Relaxed surfaces of Cu5Pt2Pd2Au11 (P4/mmm)

Miller indices refer to the conventional cell with roughly a = 2.9 Å, c = 36.6 Å. A slab's termination, or an adsorbate's site, needn't be the most stable one. Unless it was free, the lattice is the bulk crystal's, which may come from another functional.

A (001) slab (11 Au, 5 Cu, 2 Pd and 2 Pt atoms), relaxed in RPBE with the first 11 atoms held:
20
Lattice="2.9554 0 0 0 2.9554 0 0 0 49.8123" pbc="T T F"
Au 1.478 1.478 5.929
Au 0 0 8.011
Au 1.478 1.478 10.139
Cu 0 0 11.865
Pd 1.478 1.478 13.48
Cu 0 0 15.112
Pt 1.478 1.478 16.732
Cu 0 0 18.369
Pt 1.478 1.478 20.006
Cu 0 0 21.626
Pd 1.478 1.478 23.258
Cu 0 0 24.872
Au 1.478 1.478 26.599
Au 0 0 28.734
Au 1.478 1.478 30.848
Au 0 0 32.963
Au 1.478 1.478 35.077
Au 0 0 37.193
Au 1.478 1.478 39.306
Au 0 0 41.39

A (001) slab with H added as an adsorbate (55 Au, 25 Cu, 1 H, 10 Pd and 10 Pt atoms), relaxed in RPBE with the first 45 atoms held:
101
Lattice="2.9554 5.9109 0 -5.9109 2.9554 0 0 0 49.8123" pbc="T T F"
Au 0 0 5.923
Au -2.955 2.955 5.923
Au 0 2.955 5.923
Au -2.955 5.911 5.923
Au 0 5.911 5.923
Au -1.478 1.478 8.006
Au -4.433 4.433 8.006
Au -1.478 4.433 8.006
Au 1.478 4.433 8.006
Au -1.478 7.389 8.006
Au 0 0 10.12
Au -2.955 2.955 10.12
Au 0 2.955 10.12
Au -2.955 5.911 10.12
Au 0 5.911 10.12
Au -1.478 1.478 12.235
Au -4.433 4.433 12.235
Au -1.478 4.433 12.235
Au 1.478 4.433 12.235
Au -1.478 7.389 12.235
Au 0 0 14.349
Au -2.955 2.955 14.349
Au 0 2.955 14.349
Au -2.955 5.911 14.349
Au 0 5.911 14.349
Au -1.478 1.478 16.464
Au -4.433 4.433 16.464
Au -1.478 4.433 16.464
Au 1.478 4.433 16.464
Au -1.478 7.389 16.464
Au 0 0 18.579
Au -2.955 2.955 18.579
Au 0 2.955 18.579
Au -2.955 5.911 18.579
Au 0 5.911 18.579
Au -1.478 1.478 20.713
Au -4.433 4.433 20.713
Au -1.478 4.433 20.713
Au 1.478 4.433 20.713
Au -1.478 7.389 20.713
Cu 0 0 22.44
Cu -2.955 2.955 22.44
Cu 0 2.955 22.44
Cu -2.955 5.911 22.44
Cu 0 5.911 22.44
Pd -1.478 1.478 24.062
Pd -4.433 4.433 24.06
Pd -1.478 4.433 24.059
Pd 1.478 4.433 24.06
Pd -1.477 7.388 24.062
Cu 0 0 25.696
Cu -2.955 2.957 25.696
Cu 0 2.956 25.696
Cu -2.956 5.91 25.696
Cu 0 5.909 25.696
Pt -1.478 1.477 27.318
Pt -4.434 4.434 27.322
Pt -1.478 4.433 27.322
Pt 1.478 4.432 27.322
Pt -1.477 7.389 27.318
Cu 0 0 28.962
Cu -2.956 2.954 28.962
Cu -0.002 2.954 28.962
Cu -2.954 5.912 28.962
Cu 0 5.912 28.962
Pt -1.478 1.478 30.604
Pt -4.434 4.433 30.602
Pt -1.478 4.433 30.602
Pt 1.478 4.433 30.602
Pt -1.477 7.388 30.604
Cu 0 0 32.226
Cu -2.956 2.959 32.228
Cu 0.002 2.956 32.227
Cu -2.958 5.91 32.227
Cu 0 5.908 32.228
Pd -1.478 1.478 33.86
Pd -4.433 4.431 33.868
Pd -1.478 4.433 33.866
Pd 1.478 4.435 33.868
Pd -1.478 7.388 33.86
Cu 0 0 35.482
Cu -2.956 2.95 35.48
Cu 0.002 2.953 35.48
Cu -2.958 5.914 35.48
Cu 0 5.917 35.48
Au -1.483 1.475 37.214
Au -4.437 4.425 37.212
Au -1.478 4.433 37.191
Au 1.482 4.441 37.212
Au -1.472 7.392 37.214
Au 0.005 2.946 39.319
Au -2.966 2.983 39.346
Au -2.96 5.92 39.319
Au 0.01 5.883 39.346
Au 0 0 39.379
Au -1.502 1.461 41.41
Au -1.478 4.433 41.397
Au -1.454 7.405 41.41
Au -4.442 4.386 41.543
Au 1.486 4.48 41.543
H 1.478 2.955 42.446

A (001) slab with H added as an adsorbate (55 Au, 25 Cu, 1 H, 10 Pd and 10 Pt atoms), relaxed in RPBE with the first 55 atoms held:
101
Lattice="2.9554 5.9109 0 -5.9109 2.9554 0 0 0 49.8123" pbc="T T F"
Au -1.478 1.478 5.929
Au -4.433 4.433 5.929
Au -1.478 4.433 5.929
Au 1.478 4.433 5.929
Au -1.478 7.389 5.929
Au 0 0 8.011
Au -2.955 2.955 8.011
Au 0 2.955 8.011
Au -2.955 5.911 8.011
Au 0 5.911 8.011
Au -1.478 1.478 10.139
Au -4.433 4.433 10.139
Au -1.478 4.433 10.139
Au 1.478 4.433 10.139
Au -1.478 7.389 10.139
Cu 0 0 11.865
Cu -2.955 2.955 11.865
Cu 0 2.955 11.865
Cu -2.955 5.911 11.865
Cu 0 5.911 11.865
Pd -1.478 1.478 13.48
Pd -4.433 4.433 13.48
Pd -1.478 4.433 13.48
Pd 1.478 4.433 13.48
Pd -1.478 7.389 13.48
Cu 0 0 15.112
Cu -2.955 2.955 15.112
Cu 0 2.955 15.112
Cu -2.955 5.911 15.112
Cu 0 5.911 15.112
Pt -1.478 1.478 16.732
Pt -4.433 4.433 16.732
Pt -1.478 4.433 16.732
Pt 1.478 4.433 16.732
Pt -1.478 7.389 16.732
Cu 0 0 18.369
Cu -2.955 2.955 18.369
Cu 0 2.955 18.369
Cu -2.955 5.911 18.369
Cu 0 5.911 18.369
Pt -1.478 1.478 20.006
Pt -4.433 4.433 20.006
Pt -1.478 4.433 20.006
Pt 1.478 4.433 20.006
Pt -1.478 7.389 20.006
Cu 0 0 21.626
Cu -2.955 2.955 21.626
Cu 0 2.955 21.626
Cu -2.955 5.911 21.626
Cu 0 5.911 21.626
Pd -1.478 1.478 23.258
Pd -4.433 4.433 23.258
Pd -1.478 4.433 23.258
Pd 1.478 4.433 23.258
Pd -1.478 7.389 23.258
Cu -0.001 0.002 24.877
Cu -2.957 2.957 24.878
Cu -0.001 2.957 24.877
Cu -2.956 5.913 24.876
Cu -0.002 5.912 24.876
Au -1.481 1.482 26.604
Au -4.436 4.436 26.604
Au -1.481 4.436 26.607
Au 1.475 4.437 26.603
Au -1.481 7.393 26.608
Au -0.008 0.012 28.742
Au -2.964 2.967 28.742
Au -0.009 2.967 28.742
Au -2.966 5.923 28.738
Au -0.006 5.921 28.738
Au -1.493 1.497 30.855
Au -4.447 4.452 30.855
Au -1.493 4.457 30.854
Au 1.464 4.452 30.855
Au -1.491 7.404 30.854
Au -0.02 0.024 32.966
Au -2.975 2.982 32.965
Au -0.019 2.985 32.966
Au -2.978 5.936 32.973
Au -0.017 5.939 32.972
Au -1.495 1.509 35.083
Au -4.465 4.467 35.083
Au -1.505 4.464 35.078
Au 1.453 4.466 35.086
Au -1.499 7.423 35.078
Au -0.036 0.029 37.204
Au -2.984 2.993 37.181
Au -0.02 3.003 37.204
Au -0.038 5.945 37.202
Au -2.973 5.953 37.201
Au -1.504 1.511 39.289
Au -1.499 4.448 39.318
Au -4.469 4.482 39.289
Au 1.446 4.475 39.349
Au -1.519 7.458 39.318
Au -2.988 2.999 41.367
Au -0.057 5.94 41.378
Au -2.964 5.969 41.378
Au -0.024 3.045 41.511
Au 2.914 5.909 41.512
H -0.034 1.522 42.417

A (001) slab with H added as an adsorbate (55 Au, 25 Cu, 1 H, 10 Pd and 10 Pt atoms), relaxed in RPBE with the first 45 atoms held:
101
Lattice="2.9554 5.9109 0 -5.9109 2.9554 0 0 0 49.8123" pbc="T T F"
Au 0 0 5.923
Au -2.955 2.955 5.923
Au 0 2.955 5.923
Au -2.955 5.911 5.923
Au 0 5.911 5.923
Au -1.478 1.478 8.006
Au -4.433 4.433 8.006
Au -1.478 4.433 8.006
Au 1.478 4.433 8.006
Au -1.478 7.389 8.006
Au 0 0 10.12
Au -2.955 2.955 10.12
Au 0 2.955 10.12
Au -2.955 5.911 10.12
Au 0 5.911 10.12
Au -1.478 1.478 12.235
Au -4.433 4.433 12.235
Au -1.478 4.433 12.235
Au 1.478 4.433 12.235
Au -1.478 7.389 12.235
Au 0 0 14.349
Au -2.955 2.955 14.349
Au 0 2.955 14.349
Au -2.955 5.911 14.349
Au 0 5.911 14.349
Au -1.478 1.478 16.464
Au -4.433 4.433 16.464
Au -1.478 4.433 16.464
Au 1.478 4.433 16.464
Au -1.478 7.389 16.464
Au 0 0 18.579
Au -2.955 2.955 18.579
Au 0 2.955 18.579
Au -2.955 5.911 18.579
Au 0 5.911 18.579
Au -1.478 1.478 20.713
Au -4.433 4.433 20.713
Au -1.478 4.433 20.713
Au 1.478 4.433 20.713
Au -1.478 7.389 20.713
Cu 0 0 22.44
Cu -2.955 2.955 22.44
Cu 0 2.955 22.44
Cu -2.955 5.911 22.44
Cu 0 5.911 22.44
Pd -1.479 1.478 24.059
Pd -4.434 4.434 24.059
Pd -1.478 4.434 24.059
Pd 1.477 4.434 24.059
Pd -1.479 7.389 24.059
Cu -0.001 0.001 25.693
Cu -2.957 2.957 25.693
Cu -0.001 2.955 25.693
Cu -2.958 5.912 25.693
Cu -0.002 5.912 25.692
Pt -1.48 1.479 27.315
Pt -4.436 4.434 27.319
Pt -1.481 4.435 27.315
Pt 1.475 4.434 27.315
Pt -1.48 7.39 27.315
Cu -2.957 2.956 28.956
Cu -0.004 2.958 28.956
Cu -2.957 5.914 28.956
Cu -0.003 5.913 28.958
Cu 2.951 5.911 28.956
Pt -1.482 1.48 30.597
Pt -4.437 4.435 30.593
Pt -1.481 4.435 30.597
Pt 1.474 4.436 30.597
Pt -1.482 7.39 30.597
Cu -0.002 0.004 32.22
Cu -2.962 2.96 32.22
Cu -0.001 2.956 32.221
Cu -2.962 5.911 32.221
Cu -0.004 5.913 32.221
Pd -1.484 1.481 33.853
Pd -4.437 4.436 33.862
Pd -1.48 4.435 33.853
Pd 1.474 4.438 33.853
Pd -1.483 7.389 33.853
Cu -0.004 0.002 35.474
Cu -2.959 2.958 35.474
Cu -0.006 2.957 35.474
Cu -2.96 5.915 35.474
Cu -0.005 5.914 35.47
Au -1.489 1.481 37.203
Au -4.437 4.435 37.205
Au -1.476 4.435 37.202
Au 1.474 4.442 37.202
Au -1.483 7.384 37.203
Au 0.011 2.928 39.346
Au -5.886 2.973 39.346
Au -2.976 2.988 39.349
Au -2.991 5.896 39.349
Au -0.003 5.914 39.327
Au -1.523 1.495 41.409
Au -1.438 4.421 41.41
Au 1.489 4.478 41.41
Au -1.496 7.348 41.41
Au -4.436 4.436 41.608
H -4.457 4.431 43.204

A (001) slab with O added as an adsorbate (55 Au, 25 Cu, 1 O, 10 Pd and 10 Pt atoms), relaxed in RPBE with the first 55 atoms held:
101
Lattice="2.9554 5.9109 0 -5.9109 2.9554 0 0 0 49.8123" pbc="T T F"
Au -1.478 1.478 5.929
Au -4.433 4.433 5.929
Au -1.478 4.433 5.929
Au 1.478 4.433 5.929
Au -1.478 7.389 5.929
Au 0 0 8.011
Au -2.955 2.955 8.011
Au 0 2.955 8.011
Au -2.955 5.911 8.011
Au 0 5.911 8.011
Au -1.478 1.478 10.139
Au -4.433 4.433 10.139
Au -1.478 4.433 10.139
Au 1.478 4.433 10.139
Au -1.478 7.389 10.139
Cu 0 0 11.865
Cu -2.955 2.955 11.865
Cu 0 2.955 11.865
Cu -2.955 5.911 11.865
Cu 0 5.911 11.865
Pd -1.478 1.478 13.48
Pd -4.433 4.433 13.48
Pd -1.478 4.433 13.48
Pd 1.478 4.433 13.48
Pd -1.478 7.389 13.48
Cu 0 0 15.112
Cu -2.955 2.955 15.112
Cu 0 2.955 15.112
Cu -2.955 5.911 15.112
Cu 0 5.911 15.112
Pt -1.478 1.478 16.732
Pt -4.433 4.433 16.732
Pt -1.478 4.433 16.732
Pt 1.478 4.433 16.732
Pt -1.478 7.389 16.732
Cu 0 0 18.369
Cu -2.955 2.955 18.369
Cu 0 2.955 18.369
Cu -2.955 5.911 18.369
Cu 0 5.911 18.369
Pt -1.478 1.478 20.006
Pt -4.433 4.433 20.006
Pt -1.478 4.433 20.006
Pt 1.478 4.433 20.006
Pt -1.478 7.389 20.006
Cu 0 0 21.626
Cu -2.955 2.955 21.626
Cu 0 2.955 21.626
Cu -2.955 5.911 21.626
Cu 0 5.911 21.626
Pd -1.478 1.478 23.258
Pd -4.433 4.433 23.258
Pd -1.478 4.433 23.258
Pd 1.478 4.433 23.258
Pd -1.478 7.389 23.258
Cu -5.91 2.955 24.876
Cu -2.954 2.956 24.877
Cu 0.001 2.956 24.877
Cu -2.954 5.911 24.877
Cu 0.002 5.912 24.876
Au -1.475 1.479 26.604
Au -4.431 4.434 26.603
Au -1.474 4.435 26.603
Au 1.481 4.435 26.604
Au -1.475 7.39 26.605
Au -5.903 2.96 28.74
Au -2.947 2.961 28.74
Au 0.008 2.96 28.738
Au -2.948 5.915 28.74
Au 0.008 5.915 28.74
Au -1.465 1.487 30.854
Au -4.421 4.44 30.853
Au -1.464 4.442 30.853
Au 1.492 4.439 30.854
Au -1.464 7.396 30.856
Au -5.895 2.97 32.969
Au -2.939 2.965 32.966
Au 0.018 2.966 32.969
Au -2.935 5.923 32.965
Au 0.022 5.918 32.968
Au -1.454 1.493 35.084
Au -4.408 4.447 35.081
Au -1.457 4.446 35.08
Au 1.501 4.443 35.084
Au -1.454 7.401 35.077
Au -5.889 2.975 37.2
Au -2.94 2.962 37.193
Au 0.028 2.971 37.201
Au -2.915 5.934 37.193
Au 0.032 5.919 37.202
Au -1.477 1.531 39.296
Au -4.375 4.437 39.299
Au 1.538 4.409 39.299
Au -1.477 4.461 39.3
Au -1.447 7.406 39.347
Au -0.011 0.044 41.336
Au 0.03 2.971 41.319
Au 0.075 5.9 41.335
Au -2.944 2.822 41.538
Au -2.897 6.078 41.539
O -2.924 4.45 42.775
